Relaxed structures from a DFT study of an adlayer of acac on Mo(321)

They can include metastable forms and reference structures, such as a clean host or a free molecule. Learned potentials proposed many of the starting structures, and made any amorphous part.

A slab (C25H35Mo99O10), relaxed in rev-vdW-DF2 with the first 45 atoms held:
169
Lattice="13.6343 0 0 -5.9991 12.2436 0 0 0 30" pbc="T T F"
Mo 0 0 6
Mo 2.363 1.36 6
Mo 4.727 2.721 6
Mo 7.09 4.081 6
Mo 9.453 5.442 6
Mo -1.818 6.802 6
Mo 0.545 8.162 6
Mo 2.909 9.523 6
Mo 5.272 10.883 6
Mo 9.271 0.291 6.841
Mo 11.635 1.652 6.841
Mo 0.364 3.012 6.841
Mo 2.727 4.373 6.841
Mo 5.09 5.733 6.841
Mo 7.453 7.093 6.841
Mo -3.818 8.454 6.841
Mo -1.454 9.814 6.841
Mo 0.909 11.175 6.841
Mo 4.908 0.583 7.683
Mo 7.272 1.943 7.683
Mo 9.635 3.304 7.683
Mo -1.636 4.664 7.683
Mo 0.727 6.025 7.683
Mo 3.09 7.385 7.683
Mo 5.454 8.745 7.683
Mo 7.817 10.106 7.683
Mo -3.454 11.466 7.683
Mo 0.545 0.875 8.525
Mo 2.909 2.235 8.525
Mo 5.272 3.595 8.525
Mo 7.635 4.956 8.525
Mo 9.998 6.316 8.525
Mo -1.272 7.677 8.525
Mo 1.091 9.037 8.525
Mo 3.454 10.397 8.525
Mo 5.817 11.758 8.525
Mo 9.817 1.166 9.366
Mo 12.18 2.526 9.366
Mo 0.909 3.887 9.366
Mo 3.272 5.247 9.366
Mo 5.636 6.608 9.366
Mo 7.999 7.968 9.366
Mo -3.272 9.328 9.366
Mo -0.909 10.689 9.366
Mo 1.454 12.049 9.366
Mo 3.09 0.123 10.208
Mo 5.468 1.471 10.208
Mo 7.828 2.833 10.205
Mo 10.176 4.2 10.22
Mo -1.101 5.554 10.228
Mo 1.279 6.915 10.224
Mo 3.635 8.278 10.231
Mo 5.988 9.627 10.221
Mo -5.275 11.001 10.21
Mo 12.365 0.396 11.012
Mo 5.852 4.497 11.03
Mo -0.718 8.565 11.035
Mo 1.094 1.784 11.053
Mo 3.475 3.148 11.053
Mo 8.208 5.884 11.085
Mo -3.078 7.216 11.062
Mo 1.65 9.937 11.084
Mo 3.991 11.292 11.061
Mo 7.995 0.67 11.936
Mo 10.375 2.061 11.902
Mo -0.931 3.413 11.87
Mo 1.443 4.775 11.862
Mo 3.831 6.141 11.91
Mo 6.19 7.501 11.887
Mo 8.551 8.873 11.912
Mo -2.72 10.219 11.872
Mo -0.357 11.576 11.904
Mo 3.653 0.998 12.727
Mo 6.008 2.342 12.725
Mo -0.499 6.396 12.745
Mo 6.547 10.542 12.716
Mo 8.41 3.673 12.758
Mo 10.758 5.102 12.799
Mo 1.863 7.726 12.767
Mo 4.198 9.148 12.803
Mo -4.691 11.859 12.772
Mo 1.622 2.644 13.436
Mo 3.924 3.981 13.423
Mo 12.906 1.251 13.497
Mo 6.367 5.257 13.486
Mo -2.539 8.149 13.518
Mo -0.153 9.403 13.54
Mo 8.659 6.691 13.596
Mo 2.141 10.843 13.619
Mo 4.533 12.234 13.589
Mo 10.893 3.011 14.301
Mo -0.297 4.192 14.331
Mo 4.416 6.953 14.313
Mo 6.72 8.516 14.28
Mo -4.587 9.715 14.257
Mo -2.12 11.128 14.292
Mo 6.073 0.402 14.378
Mo 8.56 1.68 14.358
Mo 2.042 5.606 14.404
H 6.081 4.239 15.296
O -2.76 9.234 15.422
C 7.151 6.235 15.526
C -1.436 8.646 15.504
O 1.432 11.106 15.548
C 11.942 0.554 15.58
C 0.927 9.8 15.573
C -0.725 1.656 15.695
O 6.029 7.135 15.707
C -0.536 9.8 15.677
C 10.488 0.633 15.836
O -1.245 2.965 15.822
O 4.545 0.335 15.852
O 7.097 1.541 15.915
O 9.953 1.948 15.914
H 6.369 11.835 15.881
C 6.758 4.841 15.989
O 0.829 5.014 16.007
O 3.275 6.271 15.987
O 7.911 9.054 15.99
H 7.651 4.229 16.14
H 2.805 8.907 16.125
H -2.2 6.745 16.199
H 0.915 0.414 16.293
C 8.338 6.722 16.276
H -0.441 6.93 16.277
H 1.27 2.154 16.398
C -1.389 7.455 16.426
H 1.377 7.883 16.433
H -0.945 10.563 16.358
C 1.754 8.91 16.453
C 0.487 1.391 16.556
C 8.51 8.035 16.652
H 8.917 5.97 16.818
H 4.39 10.964 16.815
H 6.161 4.908 16.916
H 2.918 11.931 17.007
C 4.012 11.987 16.963
C 4.543 0.634 17.122
C 6.811 1.722 17.18
C 0.94 5.088 17.324
C 3.161 6.254 17.301
H -3.272 11.756 17.34
H 8.631 2.848 17.489
H -1.456 7.775 17.483
H 1.702 9.282 17.497
H 0.213 1.381 17.631
H -3.682 9.287 17.644
C 5.597 1.316 17.741
H -1.161 4.975 17.72
H 4.401 7.961 17.67
H 10.402 0.126 17.926
C 3.347 0.207 17.922
C 2.061 5.659 17.928
C 9.275 8.45 17.866
H 5.18 6.434 18.042
C 7.84 2.362 18.068
H -0.293 3.5 18.102
C -0.214 4.597 18.135
C 4.214 6.96 18.091
H 2.729 1.077 18.194
H 9.85 7.614 18.284
H 8.557 8.792 18.632
H 8.326 1.588 18.685
H 5.471 1.526 18.804
H 7.363 3.081 18.751
H -2.338 11.96 18.856
H 2.049 5.701 19.017
H 3.91 7.053 19.141
H -0.115 4.919 19.179

A slab (C25H35Mo99O10), relaxed in rev-vdW-DF2 with the first 45 atoms held:
169
Lattice="13.6343 0 0 -5.9991 12.2436 0 0 0 30" pbc="T T F"
Mo 0 0 6
Mo 2.363 1.36 6
Mo 4.727 2.721 6
Mo 7.09 4.081 6
Mo 9.453 5.442 6
Mo -1.818 6.802 6
Mo 0.545 8.162 6
Mo 2.909 9.523 6
Mo 5.272 10.883 6
Mo 9.271 0.291 6.841
Mo 11.635 1.652 6.841
Mo 0.364 3.012 6.841
Mo 2.727 4.373 6.841
Mo 5.09 5.733 6.841
Mo 7.453 7.093 6.841
Mo -3.818 8.454 6.841
Mo -1.454 9.814 6.841
Mo 0.909 11.175 6.841
Mo 4.908 0.583 7.683
Mo 7.272 1.943 7.683
Mo 9.635 3.304 7.683
Mo -1.636 4.664 7.683
Mo 0.727 6.025 7.683
Mo 3.09 7.385 7.683
Mo 5.454 8.745 7.683
Mo 7.817 10.106 7.683
Mo -3.454 11.466 7.683
Mo 0.545 0.875 8.525
Mo 2.909 2.235 8.525
Mo 5.272 3.595 8.525
Mo 7.635 4.956 8.525
Mo 9.998 6.316 8.525
Mo -1.272 7.677 8.525
Mo 1.091 9.037 8.525
Mo 3.454 10.397 8.525
Mo 5.817 11.758 8.525
Mo 9.817 1.166 9.366
Mo 12.18 2.526 9.366
Mo 0.909 3.887 9.366
Mo 3.272 5.247 9.366
Mo 5.636 6.608 9.366
Mo 7.999 7.968 9.366
Mo -3.272 9.328 9.366
Mo -0.909 10.689 9.366
Mo 1.454 12.049 9.366
Mo 3.088 0.118 10.228
Mo 5.452 1.476 10.228
Mo 7.824 2.819 10.228
Mo 10.173 4.191 10.219
Mo -1.099 5.567 10.223
Mo 1.26 6.915 10.188
Mo 3.614 8.283 10.215
Mo 5.999 9.625 10.212
Mo -5.277 11.004 10.208
Mo 12.371 0.397 11.026
Mo 8.21 5.853 11.037
Mo -3.083 7.205 11.027
Mo 1.106 1.79 11.071
Mo 3.477 3.141 11.076
Mo 5.847 4.5 11.059
Mo -0.705 8.579 11.081
Mo 1.654 9.946 11.09
Mo 4 11.312 11.074
Mo 3.792 6.128 11.842
Mo 7.988 0.701 11.896
Mo 10.367 2.049 11.912
Mo -0.914 3.41 11.872
Mo 1.438 4.802 11.892
Mo 6.166 7.474 11.865
Mo 8.542 8.852 11.907
Mo -2.737 10.206 11.878
Mo -0.361 11.572 11.886
Mo 10.751 5.059 12.744
Mo 4.255 9.189 12.697
Mo 6.554 10.485 12.739
Mo 3.673 0.951 12.772
Mo 6.027 2.294 12.768
Mo 8.352 3.723 12.768
Mo -0.532 6.42 12.777
Mo 1.857 7.762 12.793
Mo -4.7 11.875 12.785
Mo 3.973 4.014 13.442
Mo 6.346 5.344 13.44
Mo 12.893 1.256 13.531
Mo 1.624 2.659 13.46
Mo -0.233 9.474 13.484
Mo 8.676 6.787 13.573
Mo -2.557 8.055 13.557
Mo 2.154 10.7 13.602
Mo 4.498 12.217 13.617
Mo 10.87 3.058 14.25
Mo -0.306 4.21 14.339
Mo 4.368 7.022 14.267
Mo -4.612 9.836 14.275
Mo 6.178 0.184 14.397
Mo 8.554 1.557 14.378
Mo 1.932 5.583 14.37
Mo 6.658 8.354 14.36
Mo -2.165 10.997 14.358
O 2.444 7.746 14.866
C 11.778 0.669 15.549
C 9.911 7.419 15.493
H 0.104 8.654 15.481
C 2.265 9.078 15.451
C -0.806 1.709 15.721
O -1.285 3.034 15.818
C 8.452 7.565 15.807
C -2.721 8.495 15.793
O -3.204 9.827 15.845
C 10.329 0.896 15.9
O 7.122 1.293 15.924
O 9.855 2.231 15.882
O 3.467 5.5 15.863
H 10.291 6.459 15.867
O 5.194 8.036 15.887
O 7.966 8.895 15.895
H 6.12 11.939 15.925
O 0.637 5.279 16.021
O -1.128 12 15.982
C 0.922 9.024 16.15
H 0.675 0.382 16.52
C 3.285 9.378 16.473
H 1.16 2.097 16.561
H 0.639 9.999 16.569
C 0.311 1.404 16.692
C 4.543 8.921 16.701
H 8.348 5.672 16.816
H -1.282 7.279 16.85
H 7.58 3.66 16.933
H 6.883 6.675 16.999
C 7.976 6.697 16.951
C -1.887 8.181 17.014
H 0.949 8.273 16.966
C 6.719 1.735 17.098
C 3.387 5.262 17.14
C 9.931 0.239 17.201
C 4.705 0.259 17.191
H 2.908 10.056 17.24
H 8.843 0.127 17.309
H 5.446 4.738 17.265
C 0.889 5.037 17.292
H -1.224 9.015 17.267
H 4.397 11.501 17.278
H -3.393 12.155 17.324
H 6.29 9.822 17.594
C 5.579 1.213 17.714
H -0.051 1.484 17.737
C 7.502 2.857 17.687
H -0.943 4.019 17.721
C 2.181 5.03 17.817
H 8.537 2.559 17.911
C 4.686 5.247 17.877
H 8.365 7.09 17.911
H -2.555 8.008 17.88
C 5.368 9.298 17.898
C -2.492 12.029 17.943
H 10.304 0.866 18.035
H 5.035 6.28 18.038
C -0.299 4.793 18.166
H -0.907 5.709 18.241
H -2.422 10.951 18.157
H 5.695 8.395 18.439
H 7.023 3.244 18.594
H 4.802 9.925 18.599
H 5.333 1.611 18.698
H 3.387 0.337 18.883
H 2.263 4.828 18.885
H 4.596 4.754 18.854
H 0.006 4.494 19.176

A slab (C25H35Mo99O10), relaxed in rev-vdW-DF2 with the first 45 atoms held:
169
Lattice="13.6343 0 0 -5.9991 12.2436 0 0 0 30" pbc="T T F"
Mo 0 0 6
Mo 2.363 1.36 6
Mo 4.727 2.721 6
Mo 7.09 4.081 6
Mo 9.453 5.442 6
Mo -1.818 6.802 6
Mo 0.545 8.162 6
Mo 2.909 9.523 6
Mo 5.272 10.883 6
Mo 9.271 0.291 6.841
Mo 11.635 1.652 6.841
Mo 0.364 3.012 6.841
Mo 2.727 4.373 6.841
Mo 5.09 5.733 6.841
Mo 7.453 7.093 6.841
Mo -3.818 8.454 6.841
Mo -1.454 9.814 6.841
Mo 0.909 11.175 6.841
Mo 4.908 0.583 7.683
Mo 7.272 1.943 7.683
Mo 9.635 3.304 7.683
Mo -1.636 4.664 7.683
Mo 0.727 6.025 7.683
Mo 3.09 7.385 7.683
Mo 5.454 8.745 7.683
Mo 7.817 10.106 7.683
Mo -3.454 11.466 7.683
Mo 0.545 0.875 8.525
Mo 2.909 2.235 8.525
Mo 5.272 3.595 8.525
Mo 7.635 4.956 8.525
Mo 9.998 6.316 8.525
Mo -1.272 7.677 8.525
Mo 1.091 9.037 8.525
Mo 3.454 10.397 8.525
Mo 5.817 11.758 8.525
Mo 9.817 1.166 9.366
Mo 12.18 2.526 9.366
Mo 0.909 3.887 9.366
Mo 3.272 5.247 9.366
Mo 5.636 6.608 9.366
Mo 7.999 7.968 9.366
Mo -3.272 9.328 9.366
Mo -0.909 10.689 9.366
Mo 1.454 12.049 9.366
Mo 3.079 0.111 10.207
Mo 5.443 1.485 10.198
Mo 7.816 2.831 10.2
Mo 10.171 4.199 10.205
Mo -1.103 5.54 10.219
Mo 1.269 6.906 10.222
Mo 3.65 8.279 10.218
Mo 6.008 9.648 10.235
Mo -5.272 10.994 10.243
Mo 5.841 4.501 11.034
Mo 8.2 5.856 11.017
Mo -0.702 8.547 11.024
Mo 12.383 0.424 11.104
Mo 1.104 1.777 11.082
Mo 3.461 3.151 11.061
Mo -3.064 7.223 11.068
Mo 1.66 9.936 11.094
Mo 4.01 11.307 11.092
Mo -0.365 11.544 11.833
Mo 7.961 0.7 11.851
Mo 10.335 2.054 11.889
Mo -0.919 3.408 11.872
Mo 1.425 4.767 11.869
Mo 3.814 6.128 11.883
Mo 6.187 7.509 11.916
Mo 8.556 8.87 11.927
Mo -2.703 10.194 11.895
Mo 3.734 0.983 12.724
Mo 6.016 2.415 12.69
Mo 8.375 3.675 12.722
Mo 1.864 7.699 12.715
Mo 10.751 5.01 12.784
Mo -0.516 6.39 12.753
Mo 4.164 9.129 12.796
Mo 6.562 10.488 12.803
Mo -4.569 11.859 12.766
Mo 3.91 4.01 13.448
Mo 12.836 1.272 13.527
Mo 1.648 2.606 13.496
Mo 8.735 6.654 13.513
Mo -2.505 8.027 13.47
Mo -0.214 9.393 13.548
Mo 4.355 12.224 13.509
Mo 6.343 5.442 13.551
Mo 2.153 10.781 13.578
Mo 6.225 0.286 14.206
Mo 6.687 8.476 14.321
Mo -4.431 9.66 14.344
Mo -2.025 10.968 14.337
Mo 8.502 1.681 14.382
Mo 10.868 2.944 14.355
Mo -0.312 4.185 14.369
Mo 1.985 5.628 14.399
Mo 4.403 7.046 14.388
O 6.131 11.772 14.565
O 0.936 0.773 14.653
O 1.002 9.522 15.209
C 6.657 10.716 15.408
C 7.661 5.93 15.514
C -4.728 12.016 15.538
H 3.341 0.398 15.743
C 8.697 6.974 15.709
H 8.04 4.946 15.814
C 6.204 6.074 15.804
O 8.26 8.301 15.79
C -0.196 9.946 15.826
O 2.969 6.713 15.926
C 8.011 11.008 15.913
O 7 1.195 15.952
O 9.511 2.793 15.976
O -1.385 3.16 15.952
O 0.636 5.284 15.966
O 5.735 7.398 15.965
H 4.687 10.19 16.084
C -0.243 11.388 16.155
C 1.065 12.059 16.156
C 2.458 0.129 16.379
H -0.764 7.954 16.408
H 10.132 5.616 16.527
H -2.978 7.322 16.538
C 5.66 10.46 16.519
H 6.017 4.087 16.615
H 3.186 12.027 16.587
C 9.798 6.651 16.681
C -0.705 8.96 16.847
H 2.346 10.468 16.837
H 8.271 10.477 16.834
H 2.268 1.069 16.929
H 4.584 5.094 16.891
C 5.682 5.107 16.853
C 2.249 11.556 16.927
H -0.983 11.696 16.909
H 5.534 11.379 17.13
H -3.301 11.578 17.097
C 12.2 2.653 17.168
H -1.59 5.461 17.169
C 0.518 5.754 17.194
C 2.683 6.991 17.187
H -1.709 9.249 17.195
H 6.008 9.642 17.164
C 9.708 2.651 17.284
H 3.721 8.838 17.333
H 0.138 1.252 17.407
H 0.676 2.946 17.492
H 7.658 2.178 17.729
H 9.437 6.761 17.725
H -0.026 8.927 17.722
C -0.132 2.256 17.78
C 10.98 2.466 17.822
C 1.53 6.503 17.79
H 6.065 5.381 17.857
C -0.779 5.547 17.901
C 3.587 7.92 17.921
H 2.111 11.802 18
H 4.592 7.494 18.052
C 8.497 2.749 18.151
H 8.169 3.804 18.199
H -0.787 4.63 18.51
H -0.987 6.393 18.572
H 1.345 6.83 18.813
H -0.198 2.197 18.876
H 11.03 2.198 18.879
H 3.161 8.175 18.9
H 8.715 2.414 19.174

A slab (C25H35Mo99O10), relaxed in rev-vdW-DF2 with the first 45 atoms held:
169
Lattice="13.6343 0 0 -5.9991 12.2436 0 0 0 30" pbc="T T F"
Mo 0 0 6
Mo 2.363 1.36 6
Mo 4.727 2.721 6
Mo 7.09 4.081 6
Mo 9.453 5.442 6
Mo -1.818 6.802 6
Mo 0.545 8.162 6
Mo 2.909 9.523 6
Mo 5.272 10.883 6
Mo 9.271 0.291 6.841
Mo 11.635 1.652 6.841
Mo 0.364 3.012 6.841
Mo 2.727 4.373 6.841
Mo 5.09 5.733 6.841
Mo 7.453 7.093 6.841
Mo -3.818 8.454 6.841
Mo -1.454 9.814 6.841
Mo 0.909 11.175 6.841
Mo 4.908 0.583 7.683
Mo 7.272 1.943 7.683
Mo 9.635 3.304 7.683
Mo -1.636 4.664 7.683
Mo 0.727 6.025 7.683
Mo 3.09 7.385 7.683
Mo 5.454 8.745 7.683
Mo 7.817 10.106 7.683
Mo -3.454 11.466 7.683
Mo 0.545 0.875 8.525
Mo 2.909 2.235 8.525
Mo 5.272 3.595 8.525
Mo 7.635 4.956 8.525
Mo 9.998 6.316 8.525
Mo -1.272 7.677 8.525
Mo 1.091 9.037 8.525
Mo 3.454 10.397 8.525
Mo 5.817 11.758 8.525
Mo 9.817 1.166 9.366
Mo 12.18 2.526 9.366
Mo 0.909 3.887 9.366
Mo 3.272 5.247 9.366
Mo 5.636 6.608 9.366
Mo 7.999 7.968 9.366
Mo -3.272 9.328 9.366
Mo -0.909 10.689 9.366
Mo 1.454 12.049 9.366
Mo 3.084 0.105 10.228
Mo 5.449 1.47 10.22
Mo 7.817 2.821 10.217
Mo 10.173 4.2 10.197
Mo -1.098 5.569 10.212
Mo 1.267 6.913 10.194
Mo 3.628 8.279 10.227
Mo 5.995 9.621 10.221
Mo -5.282 10.999 10.224
Mo 12.371 0.398 11.029
Mo 8.205 5.861 11.04
Mo -3.08 7.221 11.009
Mo 1.103 1.776 11.068
Mo 3.469 3.124 11.051
Mo 5.84 4.507 11.057
Mo -0.687 8.59 11.1
Mo 1.66 9.944 11.124
Mo 3.998 11.313 11.084
Mo 7.981 0.707 11.878
Mo 10.359 2.073 11.896
Mo -0.916 3.403 11.851
Mo 1.438 4.779 11.86
Mo 3.786 6.119 11.855
Mo 6.164 7.484 11.906
Mo 8.532 8.854 11.928
Mo -2.722 10.199 11.888
Mo -0.351 11.563 11.896
Mo 6.011 2.308 12.739
Mo 8.354 3.727 12.732
Mo 10.73 5.092 12.717
Mo -0.544 6.392 12.736
Mo 6.548 10.521 12.749
Mo 3.676 0.937 12.764
Mo 1.859 7.721 12.781
Mo 4.21 9.14 12.796
Mo -4.704 11.879 12.801
Mo 3.944 3.947 13.423
Mo 1.628 2.662 13.452
Mo 6.293 5.334 13.47
Mo -2.546 8.044 13.525
Mo 10.536 0.11 13.59
Mo 12.897 1.302 13.558
Mo 8.713 6.75 13.553
Mo -0.165 9.376 13.582
Mo 2.174 10.874 13.611
Mo 10.849 3.131 14.227
Mo -0.349 4.227 14.31
Mo 4.373 6.735 14.332
Mo -4.617 9.835 14.285
Mo -2.124 10.97 14.337
Mo 6.163 0.208 14.395
Mo 8.513 1.635 14.377
Mo 1.917 5.58 14.375
Mo 6.62 8.438 14.402
O 1.354 8.351 14.81
C 3.593 9.536 14.955
H 3.707 10.743 14.952
C 2.157 9.377 15.364
C 9.961 7.432 15.493
C 11.68 0.83 15.575
C -0.882 1.847 15.746
C -2.667 8.509 15.74
C 4.902 9.216 15.725
O -1.351 3.172 15.842
C 8.488 7.576 15.8
O 5.186 7.852 15.835
O -3.159 9.824 15.836
C 10.225 1.097 15.921
O 7.007 1.44 15.875
O 9.768 2.434 15.864
H 10.342 6.469 15.859
O 8.001 8.894 15.924
O 0.561 5.298 15.953
O 3.216 5.98 15.988
O -1.135 12.01 15.982
H 6.012 12.106 15.963
H -1.026 7.327 16.498
H 0.583 0.5 16.554
H 1.077 2.211 16.612
H 7.011 3.977 16.602
C 0.222 1.524 16.728
H 8.411 5.675 16.806
C -1.613 8.21 16.778
C 1.745 9.661 16.788
H 0.699 9.992 16.848
C 8.035 6.697 16.948
H -0.924 9.058 16.863
C 6.506 1.973 16.969
H 6.941 6.668 17.017
H 5.55 10.877 17.025
C 4.62 0.348 17.139
C 5.29 9.818 17.063
C 9.747 0.5 17.23
H 2.362 10.452 17.228
C 0.658 5.321 17.265
C 3.09 5.902 17.294
H 3.863 11.663 17.264
H -3.446 12.08 17.263
H 8.69 0.733 17.403
C 7.141 3.239 17.419
H 1.849 8.747 17.407
H 6.183 9.291 17.422
H -1.476 5.293 17.502
C 5.387 1.42 17.597
H 8.227 3.126 17.554
H 5.138 5.482 17.678
H -0.15 1.595 17.771
H -2.079 8.041 17.769
H 4.485 9.686 17.81
C 1.867 5.61 17.901
H 8.439 7.092 17.9
C -2.549 12.068 17.902
H 10.335 0.935 18.062
C -0.573 5 18.053
C 4.328 6.096 18.105
H 4.675 7.139 18.065
H -0.652 3.914 18.223
H -2.392 11.014 18.18
H 6.681 3.623 18.338
H 5.067 1.89 18.527
H 3.267 0.419 18.806
H -0.55 5.508 19.026
H 1.859 5.588 18.991
H 4.161 5.808 19.151

A slab (C30H42Mo99O12), relaxed in rev-vdW-DF2 with the first 45 atoms held:
183
Lattice="13.6343 0 0 -5.9991 12.2436 0 0 0 30" pbc="T T F"
Mo 0 0 6
Mo 2.363 1.36 6
Mo 4.727 2.721 6
Mo 7.09 4.081 6
Mo 9.453 5.442 6
Mo -1.818 6.802 6
Mo 0.545 8.162 6
Mo 2.909 9.523 6
Mo 5.272 10.883 6
Mo 9.271 0.291 6.841
Mo 11.635 1.652 6.841
Mo 0.364 3.012 6.841
Mo 2.727 4.373 6.841
Mo 5.09 5.733 6.841
Mo 7.453 7.093 6.841
Mo -3.818 8.454 6.841
Mo -1.454 9.814 6.841
Mo 0.909 11.175 6.841
Mo 4.908 0.583 7.683
Mo 7.272 1.943 7.683
Mo 9.635 3.304 7.683
Mo -1.636 4.664 7.683
Mo 0.727 6.025 7.683
Mo 3.09 7.385 7.683
Mo 5.454 8.745 7.683
Mo 7.817 10.106 7.683
Mo -3.454 11.466 7.683
Mo 0.545 0.875 8.525
Mo 2.909 2.235 8.525
Mo 5.272 3.595 8.525
Mo 7.635 4.956 8.525
Mo 9.998 6.316 8.525
Mo -1.272 7.677 8.525
Mo 1.091 9.037 8.525
Mo 3.454 10.397 8.525
Mo 5.817 11.758 8.525
Mo 9.817 1.166 9.366
Mo 12.18 2.526 9.366
Mo 0.909 3.887 9.366
Mo 3.272 5.247 9.366
Mo 5.636 6.608 9.366
Mo 7.999 7.968 9.366
Mo -3.272 9.328 9.366
Mo -0.909 10.689 9.366
Mo 1.454 12.049 9.366
Mo 3.086 0.118 10.205
Mo 5.458 1.47 10.203
Mo 7.809 2.838 10.21
Mo 10.176 4.199 10.205
Mo -1.087 5.551 10.203
Mo 1.265 6.919 10.21
Mo 3.631 8.28 10.205
Mo 6.003 9.632 10.203
Mo -5.28 11 10.21
Mo 12.394 0.416 11.078
Mo 1.1 1.79 11.07
Mo 3.49 3.155 11.07
Mo 5.849 4.497 11.078
Mo 8.19 5.871 11.07
Mo -3.055 7.236 11.07
Mo -0.695 8.578 11.078
Mo 1.646 9.953 11.07
Mo 4.035 11.317 11.07
Mo 7.992 0.704 11.911
Mo 10.373 2.062 11.875
Mo -0.895 3.409 11.886
Mo 1.448 4.785 11.911
Mo 3.829 6.143 11.875
Mo 6.194 7.49 11.886
Mo 8.537 8.866 11.911
Mo -2.716 10.224 11.875
Mo -0.35 11.571 11.886
Mo 3.692 0.976 12.672
Mo 10.782 5.057 12.672
Mo 4.237 9.139 12.672
Mo 6.043 2.343 12.777
Mo 8.389 3.691 12.769
Mo -0.502 6.425 12.777
Mo 1.844 7.772 12.769
Mo 6.588 10.506 12.777
Mo -4.7 11.853 12.769
Mo 1.629 2.607 13.512
Mo 3.956 3.995 13.527
Mo 8.719 6.689 13.512
Mo -2.588 8.076 13.527
Mo 2.174 10.77 13.512
Mo 4.502 12.158 13.527
Mo 12.879 1.368 13.574
Mo 6.335 5.449 13.574
Mo -0.21 9.53 13.574
Mo 8.532 1.448 14.251
Mo 10.862 3.111 14.281
Mo 1.988 5.529 14.251
Mo 4.317 7.192 14.281
Mo -4.557 9.61 14.251
Mo -2.227 11.274 14.281
Mo 6.097 0.185 14.412
Mo -0.448 4.266 14.412
Mo 6.642 8.347 14.412
O 5.307 2.806 14.847
O -1.238 6.887 14.847
O 5.852 10.968 14.847
O 8.765 3.503 14.94
O 2.22 7.584 14.94
O -4.324 11.665 14.94
C 0.975 0.646 15.177
H 2.655 2.181 15.218
C 8.065 4.727 15.177
H 9.745 6.263 15.218
C 1.52 8.808 15.177
H 3.2 10.343 15.218
C 5.54 3.938 15.572
C -1.005 8.018 15.572
C 6.085 12.101 15.572
C 13.272 0.622 15.734
C 6.727 4.703 15.734
C 0.183 8.784 15.734
O 7.345 0.953 15.929
C 1.89 1.636 15.875
O 0.801 5.034 15.929
C 8.98 5.718 15.875
O 7.891 9.115 15.929
C 2.435 9.799 15.875
O -1.718 3.832 16.076
O 5.372 7.913 16.076
O -1.172 11.994 16.076
H 3.513 3.916 16.367
H -3.031 7.997 16.366
H 4.058 12.078 16.366
H 2.595 1.096 16.525
H -0.515 1.411 16.478
H 1.336 2.372 16.473
H 9.684 5.177 16.525
H 6.575 5.492 16.478
H 8.426 6.454 16.473
H 3.14 9.258 16.525
H 0.031 9.573 16.479
H 1.881 10.535 16.473
C 4.549 4.055 16.715
C -1.996 8.136 16.715
C 5.094 12.219 16.714
H 11.168 0.952 17.205
C 7.137 1.238 17.202
H 4.625 5.031 17.207
C 0.593 5.319 17.202
H -1.919 9.111 17.208
C 7.682 9.402 17.201
C 4.95 0.035 17.366
C -1.594 4.116 17.366
C 5.495 8.198 17.365
H 9.142 1.86 17.461
H 4.776 3.263 17.453
H 2.598 5.94 17.462
H -1.769 7.343 17.452
H -3.947 10.023 17.461
H 5.321 11.427 17.453
H 7.957 3.172 17.559
H 1.414 7.252 17.56
H -5.132 11.335 17.558
C 8.144 2.118 17.84
C 1.6 6.198 17.841
C -4.945 10.282 17.84
C 6.025 0.759 17.883
C -0.52 4.839 17.883
C 6.569 8.923 17.883
H 9.975 3.901 17.958
H 3.43 7.982 17.957
H -3.114 12.066 17.96
C 10.981 3.63 18.301
C 4.437 7.713 18.301
C -2.107 11.793 18.301
H 11.003 2.532 18.394
H 4.459 6.614 18.394
H -2.087 10.695 18.392
H 5.985 0.984 18.95
H 8.127 2.04 18.936
H -0.559 5.064 18.95
H 1.582 6.12 18.936
H 6.529 9.149 18.949
H -4.963 10.204 18.936
H 11.132 4.054 19.302
H 4.587 8.136 19.302
H -1.955 12.214 19.303
